Relaxed structures from a DFT study of these cases:
- bis(cyclopentadienyl)dihydridomolybdenum adsorbed on amorphous Al2O3 with 7.2 OH per nm²
- the reaction O-H* + MoCp2H2 → O-MoH2(C5H5)* + CpH (MoCp2H2 = bis(cyclopentadienyl)dihydridomolybdenum) on amorphous Al2O3 with 7.2 OH per nm²
- the reaction MoCp2H2 → MoH(C5H5)2* + H* (MoCp2H2 = bis(cyclopentadienyl)dihydridomolybdenum) on amorphous Al2O3 with 7.2 OH per nm²
- the reaction O-H* + MoCp2H2 → O-MoH(C5H5)2* + H2 (MoCp2H2 = bis(cyclopentadienyl)dihydridomolybdenum) on amorphous Al2O3 with 7.2 OH per nm²

They can include metastable forms and reference structures, such as a clean host or a free molecule. Learned potentials proposed many of the starting structures, and made any amorphous part.

A slab (Al36C10H26MoO61), relaxed in r2SCAN+rVV10 with the first 52 atoms held:
134
Lattice="10.3634 0 0 -0.0736 10.699 0 0 0 32.5" pbc="T T F"
H 0.559 4.656 6
H 9.607 0.713 6.198
H 5.632 10.403 6.731
O 0.467 5.129 6.828
O 9.748 10.666 6.761
H 9.216 6.821 7.071
O 5.081 10.394 7.52
H 5.85 3.325 7.611
H 1.074 0.032 7.696
O 8.667 6.339 7.703
O 9.895 2.857 7.856
O 7.309 9.059 7.923
O 7.394 1.112 8.008
O 5.21 2.731 8.013
O 2.407 3.369 8.13
Al 9.449 4.684 8.081
Al 1.776 5.05 8.104
O 2.843 6.349 8.106
Al 8.641 10.293 8.097
O 1.708 0.529 8.281
Al 1.059 2.227 8.485
Al 5.694 1.061 8.626
O 7.882 4.029 8.639
O 9.609 8.793 8.656
Al 8.473 2.212 8.85
Al 5.698 9.097 8.78
Al 8.071 7.672 8.858
O 3.776 9.044 9.201
Al 3.864 3.176 9.336
O 0.419 4.942 9.326
O 9.387 0.712 9.424
Al 3.141 7.388 9.432
O 4.031 1.361 9.509
O 6.329 7.542 9.528
Al 2.936 10.63 9.5
O 5.972 10.427 9.972
Al 6.879 4.149 10.114
O 0.801 2.328 10.245
O 5.134 4.168 10.174
Al 10.305 8.272 10.16
O 1.593 7.613 10.329
O 9.011 7.104 10.36
O 7.605 2.534 10.503
O 2.728 4.054 10.619
Al 0.226 0.58 10.739
O 4.096 6.629 10.674
Al 0.954 4.024 10.782
O 1.936 10.629 10.955
O 7.274 5.504 11.122
Al 5.875 6.843 11.183
O 9.971 9.604 11.252
Al 4.009 4.947 11.604
Al 5.893 10.117 11.644
Al 8.886 5.943 11.719
O 10.047 4.546 11.95
Al 8.025 1.815 12.085
Al 1.989 7.262 12.078
O 9.749 1.324 12.211
O 6.374 8.448 12.213
O 4.393 10.534 12.5
O 6.885 0.56 12.582
O 2.479 5.645 12.569
O 5.233 5.976 12.614
O 0.263 7.413 12.648
Al 2.558 10.394 12.683
O 4.524 3.556 12.751
Al 10.098 9.118 12.897
O 2.738 8.531 13.054
O 7.672 3.123 13.188
O 2.315 1.425 13.332
O 8.597 5.925 13.537
O 0.886 10.22 13.529
Al 0.403 1.198 13.707
Al 3.507 2.588 13.827
Al 6.032 3.335 13.755
Al 9.622 4.357 13.804
Al 7.069 8.49 13.901
Al 5.364 0.235 14.037
O 8.817 8.617 13.957
O 0.296 2.909 14.34
Al 2.266 5.351 14.31
Al 5.147 6.146 14.314
Al 9.944 7.014 14.429
O 5.089 1.913 14.493
O 0.545 5.492 14.527
H 1.229 3.253 14.638
O 2.644 3.738 14.808
O 6.635 9.999 14.808
O 9.411 0.91 14.926
O 6.035 4.703 14.875
O 3.5 6.566 14.875
O 6.479 7.152 14.866
Al 2.847 8.329 14.921
O 3.908 9.97 14.905
O 0.985 8.025 15.142
Al 7.611 5.601 15.304
O 8.68 4.126 15.372
Al 8.046 10.675 15.677
Al 9.22 2.507 15.865
O 8.905 6.781 15.941
H 3.912 10.057 15.873
H 0.811 8.377 16.022
H 8.618 7.624 16.342
O 7.68 1.587 16.423
H 4.6 4.62 16.745
O 2.985 8.622 16.686
O 8.511 9.46 16.839
H 7.051 1.922 17.066
H 7.077 5.17 17.117
O 10.227 2.469 17.271
H 0.698 2.938 17.266
H 2.882 7.877 17.279
H 5.04 7.224 17.43
H 9.136 9.754 17.506
H 9.497 5.204 17.614
C 4.673 5.019 17.743
C 4.947 6.385 18.102
H 6.773 3.479 18.472
C 9.017 5.304 18.573
H 8.533 7.491 18.66
Mo 6.702 5.138 18.792
C 4.516 4.26 18.931
H 4.312 3.203 18.98
C 8.475 6.511 19.106
H 9.068 3.226 19.302
C 8.773 4.248 19.477
C 4.977 6.426 19.525
C 4.717 5.116 20.031
H 5.155 7.306 20.123
C 7.889 6.173 20.369
C 8.06 4.766 20.59
H 4.697 4.826 21.07
H 7.422 6.863 21.054
H 7.743 4.209 21.457

A slab (Al36C10H26MoO61), relaxed in r2SCAN+rVV10 with the first 52 atoms held:
134
Lattice="10.3634 0 0 -0.0736 10.699 0 0 0 32.5" pbc="T T F"
H 0.559 4.656 6
H 9.607 0.713 6.198
H 5.632 10.403 6.731
O 0.467 5.129 6.828
O 9.748 10.666 6.761
H 9.216 6.821 7.071
O 5.081 10.394 7.52
H 5.85 3.325 7.611
H 1.074 0.032 7.696
O 8.667 6.339 7.703
O 9.895 2.857 7.856
O 7.309 9.059 7.923
O 7.394 1.112 8.008
O 5.21 2.731 8.013
O 2.407 3.369 8.13
Al 9.449 4.684 8.081
Al 1.776 5.05 8.104
O 2.843 6.349 8.106
Al 8.641 10.293 8.097
O 1.708 0.529 8.281
Al 1.059 2.227 8.485
Al 5.694 1.061 8.626
O 7.882 4.029 8.639
O 9.609 8.793 8.656
Al 8.473 2.212 8.85
Al 5.698 9.097 8.78
Al 8.071 7.672 8.858
O 3.776 9.044 9.201
Al 3.864 3.176 9.336
O 0.419 4.942 9.326
O 9.387 0.712 9.424
Al 3.141 7.388 9.432
O 4.031 1.361 9.509
O 6.329 7.542 9.528
Al 2.936 10.63 9.5
O 5.972 10.427 9.972
Al 6.879 4.149 10.114
O 0.801 2.328 10.245
O 5.134 4.168 10.174
Al 10.305 8.272 10.16
O 1.593 7.613 10.329
O 9.011 7.104 10.36
O 7.605 2.534 10.503
O 2.728 4.054 10.619
Al 0.226 0.58 10.739
O 4.096 6.629 10.674
Al 0.954 4.024 10.782
O 1.936 10.629 10.955
O 7.274 5.504 11.122
Al 5.875 6.843 11.183
O 9.971 9.604 11.252
Al 4.009 4.947 11.604
Al 5.892 10.128 11.649
Al 8.891 5.932 11.698
O 10.052 4.548 11.948
Al 8.022 1.816 12.085
Al 1.99 7.269 12.085
O 9.747 1.323 12.212
O 6.369 8.446 12.19
O 4.391 10.522 12.522
O 6.91 0.547 12.573
O 2.475 5.65 12.567
O 5.235 5.97 12.62
O 0.269 7.424 12.667
Al 2.548 10.391 12.69
O 4.525 3.565 12.753
Al 10.085 9.124 12.896
O 2.738 8.53 13.073
O 7.648 3.125 13.182
O 2.306 1.419 13.317
O 8.608 5.922 13.51
O 0.875 10.217 13.535
Al 0.395 1.198 13.716
Al 3.492 2.586 13.802
Al 6.018 3.323 13.774
Al 9.662 4.349 13.805
Al 7.056 8.5 13.87
O 8.806 8.609 13.955
Al 5.31 0.22 14.08
O 0.302 2.913 14.309
Al 2.262 5.349 14.308
Al 5.126 6.132 14.322
O 5.063 1.911 14.478
O 0.541 5.502 14.532
Al 9.956 7.032 14.453
H 1.226 3.241 14.644
O 2.641 3.737 14.783
O 6.484 7.139 14.811
O 6.596 9.978 14.789
O 9.412 0.913 14.945
O 6.044 4.705 14.915
O 3.493 6.557 14.878
Al 2.84 8.326 14.942
O 3.836 9.997 14.947
Al 7.64 5.623 15.092
O 0.979 8.034 15.179
O 8.654 4.135 15.352
Al 8.016 10.67 15.654
Al 9.127 2.5 15.883
O 8.851 6.74 15.943
H 3.827 10.156 15.908
H 0.889 8.219 16.122
O 7.585 1.567 16.342
H 8.555 7.591 16.328
H 4.335 3.409 16.566
O 2.978 8.509 16.72
O 8.433 9.422 16.797
H 6.927 1.712 17.054
H 5.1 1.158 17.247
O 10.178 2.496 17.25
H 3.142 7.709 17.219
H 9.082 9.644 17.467
H 0.113 3.34 17.59
C 4.173 3.326 17.626
H 2.218 2.237 17.747
H 5.577 9.47 17.658
C 3.07 2.672 18.248
H 5.947 4.372 18.46
C 5.023 3.842 18.63
C 5.359 9.929 18.61
H 6.52 2.026 18.721
H 3.154 9.728 18.727
Mo 4.923 1.51 18.89
C 4.066 10.078 19.18
H 7.373 10.539 19.315
C 6.311 10.488 19.493
C 3.262 2.797 19.662
C 4.48 3.515 19.899
C 4.31 0.028 20.444
H 2.583 2.442 20.421
C 5.705 0.293 20.639
H 4.894 3.789 20.856
H 3.524 0.25 21.148
H 6.167 0.736 21.505

A slab (Al36C10H26MoO61), relaxed in r2SCAN+rVV10 with the first 52 atoms held:
134
Lattice="10.3634 0 0 -0.0736 10.699 0 0 0 32.5" pbc="T T F"
H 0.559 4.656 6
H 9.607 0.713 6.198
H 5.632 10.403 6.731
O 0.467 5.129 6.828
O 9.748 10.666 6.761
H 9.216 6.821 7.071
O 5.081 10.394 7.52
H 5.85 3.325 7.611
H 1.074 0.032 7.696
O 8.667 6.339 7.703
O 9.895 2.857 7.856
O 7.309 9.059 7.923
O 7.394 1.112 8.008
O 5.21 2.731 8.013
O 2.407 3.369 8.13
Al 9.449 4.684 8.081
Al 1.776 5.05 8.104
O 2.843 6.349 8.106
Al 8.641 10.293 8.097
O 1.708 0.529 8.281
Al 1.059 2.227 8.485
Al 5.694 1.061 8.626
O 7.882 4.029 8.639
O 9.609 8.793 8.656
Al 8.473 2.212 8.85
Al 5.698 9.097 8.78
Al 8.071 7.672 8.858
O 3.776 9.044 9.201
Al 3.864 3.176 9.336
O 0.419 4.942 9.326
O 9.387 0.712 9.424
Al 3.141 7.388 9.432
O 4.031 1.361 9.509
O 6.329 7.542 9.528
Al 2.936 10.63 9.5
O 5.972 10.427 9.972
Al 6.879 4.149 10.114
O 0.801 2.328 10.245
O 5.134 4.168 10.174
Al 10.305 8.272 10.16
O 1.593 7.613 10.329
O 9.011 7.104 10.36
O 7.605 2.534 10.503
O 2.728 4.054 10.619
Al 0.226 0.58 10.739
O 4.096 6.629 10.674
Al 0.954 4.024 10.782
O 1.936 10.629 10.955
O 7.274 5.504 11.122
Al 5.875 6.843 11.183
O 9.971 9.604 11.252
Al 4.009 4.947 11.604
Al 8.892 5.931 11.698
Al 5.899 10.13 11.65
O 10.054 4.548 11.952
Al 8.031 1.814 12.08
Al 1.987 7.272 12.089
O 9.759 1.334 12.208
O 6.37 8.441 12.182
O 4.398 10.523 12.528
O 6.933 0.539 12.564
O 2.469 5.648 12.564
O 5.232 5.967 12.618
O 0.262 7.429 12.674
Al 2.551 10.393 12.695
O 4.514 3.56 12.754
Al 10.087 9.131 12.901
O 2.735 8.532 13.082
O 7.647 3.126 13.167
O 2.314 1.428 13.321
O 8.612 5.931 13.51
O 0.876 10.228 13.533
Al 0.407 1.212 13.71
Al 6.018 3.326 13.748
Al 3.498 2.589 13.827
Al 9.665 4.351 13.809
Al 7.047 8.49 13.859
O 8.798 8.649 13.974
Al 5.295 0.214 14.094
O 0.311 2.92 14.326
Al 2.264 5.349 14.306
Al 5.118 6.131 14.322
O 5.078 1.914 14.488
O 0.545 5.507 14.538
Al 9.959 7.034 14.466
H 1.237 3.25 14.653
O 2.645 3.742 14.804
O 6.481 7.134 14.803
O 6.583 9.964 14.775
O 9.408 0.928 14.918
O 6.046 4.703 14.891
O 3.483 6.559 14.871
Al 2.836 8.331 14.961
O 3.805 10.028 14.956
Al 7.635 5.624 15.087
O 0.964 8.056 15.188
O 8.636 4.122 15.339
Al 8.064 10.604 15.587
Al 9.09 2.486 15.883
O 8.848 6.729 15.937
H 3.766 10.218 15.911
H 0.762 8.441 16.051
O 7.569 1.478 16.325
H 8.576 7.582 16.339
H 5.676 3.334 16.741
O 3.036 8.508 16.72
O 8.564 9.369 16.712
H 6.786 1.64 16.871
H 3.06 3.272 17.194
H 2.944 7.703 17.23
O 10.007 2.495 17.335
H 6.11 10.053 17.417
H 0.162 3.264 17.565
H 8.662 9.596 17.638
C 5.224 3.308 17.717
H 3.707 0.987 17.794
C 3.818 3.349 17.957
C 5.842 10.355 18.416
H 3.866 9.36 18.653
Mo 4.744 1.506 19.023
C 5.87 3.442 18.99
C 4.667 9.918 19.109
H 7.648 0.877 19.159
H 6.936 3.472 19.155
C 3.601 3.521 19.345
C 6.702 0.392 19.357
H 3.26 1.295 19.775
H 2.64 3.579 19.829
C 4.86 3.566 19.999
C 4.753 10.351 20.459
C 6.022 0.383 20.613
H 5.018 3.703 21.056
H 4.016 10.18 21.226
H 6.353 0.873 21.515

A slab (Al36C10H26MoO61), relaxed in r2SCAN+rVV10 with the first 52 atoms held:
134
Lattice="10.3634 0 0 -0.0736 10.699 0 0 0 32.5" pbc="T T F"
H 0.559 4.656 6
H 9.607 0.713 6.198
H 5.632 10.403 6.731
O 0.467 5.129 6.828
O 9.748 10.666 6.761
H 9.216 6.821 7.071
O 5.081 10.394 7.52
H 5.85 3.325 7.611
H 1.074 0.032 7.696
O 8.667 6.339 7.703
O 9.895 2.857 7.856
O 7.309 9.059 7.923
O 7.394 1.112 8.008
O 5.21 2.731 8.013
O 2.407 3.369 8.13
Al 9.449 4.684 8.081
Al 1.776 5.05 8.104
O 2.843 6.349 8.106
Al 8.641 10.293 8.097
O 1.708 0.529 8.281
Al 1.059 2.227 8.485
Al 5.694 1.061 8.626
O 7.882 4.029 8.639
O 9.609 8.793 8.656
Al 8.473 2.212 8.85
Al 5.698 9.097 8.78
Al 8.071 7.672 8.858
O 3.776 9.044 9.201
Al 3.864 3.176 9.336
O 0.419 4.942 9.326
O 9.387 0.712 9.424
Al 3.141 7.388 9.432
O 4.031 1.361 9.509
O 6.329 7.542 9.528
Al 2.936 10.63 9.5
O 5.972 10.427 9.972
Al 6.879 4.149 10.114
O 0.801 2.328 10.245
O 5.134 4.168 10.174
Al 10.305 8.272 10.16
O 1.593 7.613 10.329
O 9.011 7.104 10.36
O 7.605 2.534 10.503
O 2.728 4.054 10.619
Al 0.226 0.58 10.739
O 4.096 6.629 10.674
Al 0.954 4.024 10.782
O 1.936 10.629 10.955
O 7.274 5.504 11.122
Al 5.875 6.843 11.183
O 9.971 9.604 11.252
Al 4.009 4.947 11.604
Al 8.891 5.93 11.697
Al 5.903 10.136 11.658
O 10.05 4.545 11.949
Al 8.041 1.811 12.076
Al 1.987 7.27 12.088
O 9.767 1.331 12.213
O 6.36 8.438 12.185
O 6.973 0.52 12.548
O 2.467 5.646 12.561
O 5.234 5.963 12.616
O 4.399 10.512 12.554
O 4.523 3.559 12.748
O 0.265 7.427 12.673
Al 2.542 10.383 12.694
Al 10.074 9.126 12.897
O 2.736 8.526 13.087
O 7.66 3.119 13.177
O 2.308 1.411 13.323
O 8.605 5.92 13.509
O 0.868 10.214 13.538
Al 0.399 1.197 13.721
Al 3.492 2.583 13.801
Al 6.024 3.31 13.756
Al 9.652 4.34 13.804
Al 7.044 8.493 13.859
O 8.793 8.616 13.957
Al 5.248 0.188 14.144
O 0.299 2.91 14.321
Al 2.255 5.337 14.301
Al 5.121 6.119 14.317
O 5.065 1.902 14.468
O 0.535 5.496 14.532
Al 9.952 7.028 14.454
H 1.223 3.239 14.652
O 2.64 3.729 14.784
O 6.476 7.131 14.805
O 6.571 9.965 14.783
O 6.044 4.693 14.9
O 3.487 6.538 14.867
O 9.409 0.916 14.953
Al 2.83 8.306 14.962
O 3.78 9.996 15.002
Al 7.633 5.621 15.088
O 0.969 8.033 15.191
O 8.641 4.131 15.353
Al 8.012 10.65 15.625
Al 9.102 2.495 15.886
O 8.845 6.735 15.94
H 3.763 10.191 15.959
H 0.874 8.202 16.137
O 7.562 1.537 16.339
H 8.552 7.589 16.322
H 4.58 3.363 16.469
O 2.999 8.399 16.743
O 8.435 9.402 16.765
H 6.812 1.65 16.958
H 5.111 0.988 17.057
H 3.129 7.545 17.159
O 10.114 2.534 17.284
C 4.397 3.264 17.524
H 9.032 9.628 17.48
H 2.241 2.715 17.584
H 10.327 3.4 17.634
H 5.873 9.392 17.587
H 3.314 0.589 17.971
C 3.158 2.924 18.114
H 6.393 3.748 18.41
C 5.371 3.43 18.547
C 5.618 9.858 18.526
Mo 4.69 1.25 18.678
H 3.565 9.106 18.861
H 7.542 0.321 19.034
C 4.398 9.684 19.225
C 6.528 0.045 19.271
C 3.336 2.867 19.524
C 4.707 3.191 19.793
H 2.567 2.661 20.25
C 5.793 0.413 20.443
C 4.445 10.459 20.407
H 5.153 3.275 20.771
H 3.666 10.529 21.149
H 6.153 1.051 21.235

A slab (Al36C10H26MoO61), relaxed in r2SCAN+rVV10 with the first 52 atoms held:
134
Lattice="10.3634 0 0 -0.0736 10.699 0 0 0 32.5" pbc="T T F"
H 0.559 4.656 6
H 9.607 0.713 6.198
H 5.632 10.403 6.731
O 0.467 5.129 6.828
O 9.748 10.666 6.761
H 9.216 6.821 7.071
O 5.081 10.394 7.52
H 5.85 3.325 7.611
H 1.074 0.032 7.696
O 8.667 6.339 7.703
O 9.895 2.857 7.856
O 7.309 9.059 7.923
O 7.394 1.112 8.008
O 5.21 2.731 8.013
O 2.407 3.369 8.13
Al 9.449 4.684 8.081
Al 1.776 5.05 8.104
O 2.843 6.349 8.106
Al 8.641 10.293 8.097
O 1.708 0.529 8.281
Al 1.059 2.227 8.485
Al 5.694 1.061 8.626
O 7.882 4.029 8.639
O 9.609 8.793 8.656
Al 8.473 2.212 8.85
Al 5.698 9.097 8.78
Al 8.071 7.672 8.858
O 3.776 9.044 9.201
Al 3.864 3.176 9.336
O 0.419 4.942 9.326
O 9.387 0.712 9.424
Al 3.141 7.388 9.432
O 4.031 1.361 9.509
O 6.329 7.542 9.528
Al 2.936 10.63 9.5
O 5.972 10.427 9.972
Al 6.879 4.149 10.114
O 0.801 2.328 10.245
O 5.134 4.168 10.174
Al 10.305 8.272 10.16
O 1.593 7.613 10.329
O 9.011 7.104 10.36
O 7.605 2.534 10.503
O 2.728 4.054 10.619
Al 0.226 0.58 10.739
O 4.096 6.629 10.674
Al 0.954 4.024 10.782
O 1.936 10.629 10.955
O 7.274 5.504 11.122
Al 5.875 6.843 11.183
O 9.971 9.604 11.252
Al 4.009 4.947 11.604
Al 5.89 10.123 11.645
Al 8.889 5.931 11.7
O 10.057 4.547 11.956
Al 8.015 1.815 12.087
Al 1.989 7.271 12.086
O 9.745 1.332 12.209
O 6.368 8.447 12.194
O 4.387 10.526 12.51
O 6.9 0.545 12.575
O 2.473 5.649 12.565
O 5.238 5.966 12.617
O 0.274 7.437 12.678
Al 2.546 10.396 12.695
O 4.511 3.568 12.762
Al 10.083 9.134 12.899
O 2.742 8.531 13.071
O 7.623 3.124 13.169
O 2.296 1.434 13.306
O 8.616 5.935 13.508
O 0.875 10.225 13.537
Al 0.39 1.206 13.713
Al 3.482 2.589 13.812
Al 6.009 3.332 13.774
Al 9.68 4.366 13.814
Al 7.057 8.509 13.875
O 8.807 8.629 13.968
Al 5.313 0.228 14.058
Al 2.268 5.35 14.309
Al 5.132 6.133 14.319
O 0.304 2.913 14.36
O 5.057 1.912 14.486
O 0.551 5.516 14.535
Al 9.964 7.046 14.463
H 1.249 3.247 14.671
O 2.63 3.735 14.798
O 6.487 7.142 14.805
O 6.587 9.989 14.793
O 9.386 0.922 14.915
O 6.044 4.709 14.917
O 3.498 6.553 14.868
Al 2.854 8.327 14.936
O 3.8 10.036 14.922
Al 7.644 5.628 15.09
O 0.995 8.046 15.197
O 8.65 4.14 15.327
Al 8.019 10.674 15.654
Al 9.157 2.519 15.868
O 8.855 6.747 15.939
H 3.748 10.212 15.877
H 0.885 8.237 16.138
O 7.594 1.585 16.346
H 8.562 7.59 16.341
H 4.583 2.638 16.653
O 3.077 8.478 16.704
O 8.437 9.431 16.795
H 6.96 1.787 17.043
H 3.225 7.646 17.154
O 10.035 2.495 17.331
H 2.564 1.534 17.443
H 0.594 2.733 17.446
H 8.854 9.668 17.625
H 5.38 0.236 17.652
C 4.748 2.404 17.691
H 0.64 0.188 17.889
C 5.146 1.129 18.215
H 4.28 4.332 18.681
H 2.576 9.309 18.693
C 1.155 0.247 18.834
C 4.596 3.306 18.77
H 2.24 2.979 18.945
Mo 3.089 1.525 19.051
C 2.157 10.123 19.263
C 5.227 1.279 19.641
H 0.161 2.003 19.744
C 0.908 1.231 19.823
C 4.877 2.626 19.98
H 5.536 0.514 20.335
C 2.572 10.612 20.542
C 1.831 1.04 20.888
H 4.864 3.058 20.967
H 3.351 10.188 21.154
H 1.873 1.612 21.801

A slab (Al36C10H24MoO61), relaxed in r2SCAN+rVV10 with the first 52 atoms held:
132
Lattice="10.3634 0 0 -0.0736 10.699 0 0 0 32.5" pbc="T T F"
H 0.559 4.656 6
H 9.607 0.713 6.199
H 5.632 10.403 6.731
O 0.467 5.129 6.829
O 9.748 10.666 6.761
H 9.216 6.821 7.071
O 5.081 10.394 7.52
H 5.85 3.325 7.611
H 1.074 0.032 7.696
O 8.667 6.339 7.703
O 9.895 2.857 7.856
O 7.309 9.059 7.923
O 7.394 1.112 8.008
O 5.21 2.731 8.013
O 2.407 3.369 8.13
Al 9.449 4.684 8.081
Al 1.776 5.05 8.104
O 2.843 6.349 8.106
Al 8.641 10.293 8.097
O 1.708 0.529 8.281
Al 1.059 2.227 8.485
Al 5.694 1.061 8.626
O 7.882 4.029 8.639
O 9.609 8.793 8.656
Al 8.473 2.212 8.85
Al 5.698 9.097 8.78
Al 8.071 7.672 8.858
O 3.776 9.044 9.201
Al 3.864 3.176 9.336
O 0.419 4.942 9.326
O 9.387 0.712 9.424
Al 3.141 7.388 9.432
O 4.031 1.361 9.509
O 6.329 7.542 9.528
Al 2.936 10.63 9.5
O 5.972 10.427 9.972
Al 6.879 4.149 10.114
O 0.801 2.328 10.245
O 5.134 4.168 10.174
Al 10.305 8.272 10.16
O 1.593 7.613 10.329
O 9.011 7.104 10.36
O 7.605 2.534 10.503
O 2.728 4.054 10.619
Al 0.226 0.58 10.739
O 4.096 6.629 10.674
Al 0.954 4.024 10.781
O 1.936 10.629 10.955
O 7.274 5.504 11.122
Al 5.875 6.843 11.183
O 9.971 9.604 11.252
Al 4.009 4.947 11.604
Al 5.884 10.12 11.636
Al 8.895 5.937 11.702
O 10.048 4.538 11.949
Al 8.014 1.816 12.087
Al 1.986 7.265 12.085
O 9.741 1.324 12.219
O 6.368 8.449 12.191
O 4.386 10.551 12.474
O 6.883 0.555 12.577
O 2.479 5.649 12.577
O 5.239 5.968 12.62
O 0.254 7.404 12.649
Al 2.557 10.389 12.687
O 4.514 3.564 12.767
Al 10.097 9.11 12.897
O 2.727 8.538 13.052
O 7.636 3.12 13.185
O 2.306 1.42 13.339
O 8.601 5.917 13.512
O 0.877 10.216 13.536
Al 0.399 1.193 13.718
Al 3.49 2.591 13.831
Al 6.01 3.335 13.781
Al 9.656 4.344 13.801
Al 7.063 8.502 13.867
Al 5.355 0.234 14.02
O 8.812 8.605 13.957
O 0.293 2.903 14.347
Al 2.262 5.367 14.326
Al 5.122 6.148 14.322
O 5.07 1.91 14.501
O 0.533 5.483 14.527
Al 9.954 7.019 14.458
H 1.23 3.249 14.659
O 2.626 3.742 14.806
O 6.486 7.147 14.813
O 6.629 9.989 14.778
O 6.037 4.716 14.92
O 3.497 6.58 14.887
Al 2.83 8.365 14.948
O 3.932 9.95 14.863
O 9.422 0.903 14.962
Al 7.635 5.622 15.095
O 0.968 7.998 15.146
O 8.644 4.129 15.347
Al 8.034 10.651 15.657
H 3.994 10.074 15.843
Al 9.166 2.511 15.868
O 8.848 6.726 15.948
H 1.02 8.122 16.114
O 7.6 1.563 16.347
H 8.571 7.577 16.343
O 2.753 8.591 16.689
O 8.426 9.419 16.82
H 6.888 1.799 16.94
H 1.05 10.646 17.039
H 3.258 1.515 17.066
H 6.208 8.304 17.238
H 4.63 10.187 17.208
O 10.121 2.476 17.296
H 4.195 6.553 17.413
H 0.281 3.236 17.546
H 9.02 9.641 17.54
C 1.753 0.115 17.899
C 2.918 0.905 17.889
C 5.553 8.169 18.084
C 4.527 7.207 18.204
Mo 3.608 9.425 18.31
C 1.562 10.171 19.145
C 3.549 0.803 19.175
C 5.581 8.951 19.289
C 3.872 7.375 19.435
H 4.401 1.371 19.512
H 0.774 9.502 19.453
H 6.314 9.7 19.538
H 3.04 6.794 19.8
C 2.67 10.616 19.954
C 4.535 8.454 20.123
H 2.809 10.387 20.996
H 4.326 8.774 21.129

A slab (Al36C5H20MoO61), relaxed in r2SCAN+rVV10 with the first 52 atoms held:
123
Lattice="10.3634 0 0 -0.0736 10.699 0 0 0 32.5" pbc="T T F"
H 0.559 4.656 6
H 9.607 0.713 6.198
H 5.632 10.403 6.731
O 0.467 5.129 6.828
O 9.748 10.666 6.761
H 9.216 6.821 7.071
O 5.081 10.394 7.52
H 5.85 3.325 7.611
H 1.074 0.032 7.696
O 8.667 6.339 7.703
O 9.895 2.857 7.856
O 7.309 9.059 7.923
O 7.394 1.112 8.008
O 5.21 2.731 8.013
O 2.407 3.369 8.13
Al 9.449 4.684 8.081
Al 1.776 5.05 8.104
O 2.843 6.349 8.106
Al 8.641 10.293 8.097
O 1.708 0.529 8.281
Al 1.059 2.227 8.485
Al 5.694 1.061 8.626
O 7.882 4.029 8.639
O 9.609 8.793 8.656
Al 8.473 2.212 8.85
Al 5.698 9.097 8.78
Al 8.071 7.672 8.858
O 3.776 9.044 9.201
Al 3.864 3.176 9.336
O 0.419 4.942 9.326
O 9.387 0.712 9.424
Al 3.141 7.388 9.432
O 4.031 1.361 9.509
O 6.329 7.542 9.528
Al 2.936 10.63 9.5
O 5.972 10.427 9.972
Al 6.879 4.149 10.114
O 0.801 2.328 10.245
O 5.134 4.168 10.174
Al 10.305 8.272 10.16
O 1.593 7.613 10.329
O 9.011 7.104 10.36
O 7.605 2.534 10.503
O 2.728 4.054 10.619
Al 0.226 0.58 10.739
O 4.096 6.629 10.674
Al 0.954 4.024 10.782
O 1.936 10.629 10.955
O 7.274 5.504 11.122
Al 5.875 6.843 11.183
O 9.971 9.604 11.252
Al 4.009 4.947 11.604
Al 5.892 10.118 11.639
Al 8.894 5.938 11.701
O 10.055 4.546 11.956
Al 8.012 1.816 12.09
Al 1.982 7.259 12.075
O 9.742 1.33 12.217
O 6.371 8.446 12.191
O 4.392 10.532 12.485
O 6.894 0.543 12.582
O 2.476 5.647 12.575
O 5.232 5.971 12.621
O 0.258 7.411 12.648
Al 2.556 10.4 12.697
O 4.505 3.569 12.773
Al 10.101 9.118 12.895
O 2.728 8.528 13.046
O 7.616 3.117 13.181
O 2.3 1.435 13.324
O 8.608 5.93 13.509
O 0.876 10.227 13.535
Al 0.394 1.206 13.722
Al 3.481 2.596 13.838
Al 6 3.334 13.785
Al 9.676 4.368 13.81
Al 7.061 8.509 13.87
O 8.811 8.618 13.948
Al 5.333 0.233 14.033
Al 2.265 5.363 14.321
Al 5.12 6.148 14.324
O 0.298 2.919 14.353
O 5.056 1.906 14.499
O 0.545 5.521 14.539
Al 9.947 7.041 14.458
H 1.236 3.253 14.674
O 2.625 3.75 14.811
O 6.482 7.149 14.802
O 6.594 9.984 14.795
O 9.394 0.927 14.944
O 6.033 4.719 14.919
O 3.485 6.598 14.875
Al 2.818 8.34 14.907
O 3.804 10.005 14.867
Al 7.631 5.633 15.087
O 0.964 8.06 15.15
O 8.643 4.144 15.331
Al 8.024 10.655 15.657
H 3.622 10.368 15.762
Al 9.14 2.521 15.861
O 8.841 6.745 15.938
H 0.747 8.554 15.961
O 7.577 1.57 16.342
H 8.554 7.592 16.34
O 2.927 8.518 16.738
O 8.492 9.433 16.796
H 6.931 1.79 17.011
H 2.971 0.333 17.131
H 0.882 10.013 17.081
O 10.06 2.572 17.316
H 9.328 9.586 17.255
H 0.143 3.392 17.526
Mo 2.297 9.674 17.959
H 10.335 0.779 18.839
H 2.312 1.951 18.869
C 0.864 0.335 19.253
C 2.113 0.969 19.266
C 3.084 0.068 19.792
C 0.944 9.715 19.769
H 0.152 8.996 19.914
H 4.128 0.283 19.954
C 2.325 9.55 20.138
H 2.759 8.688 20.624
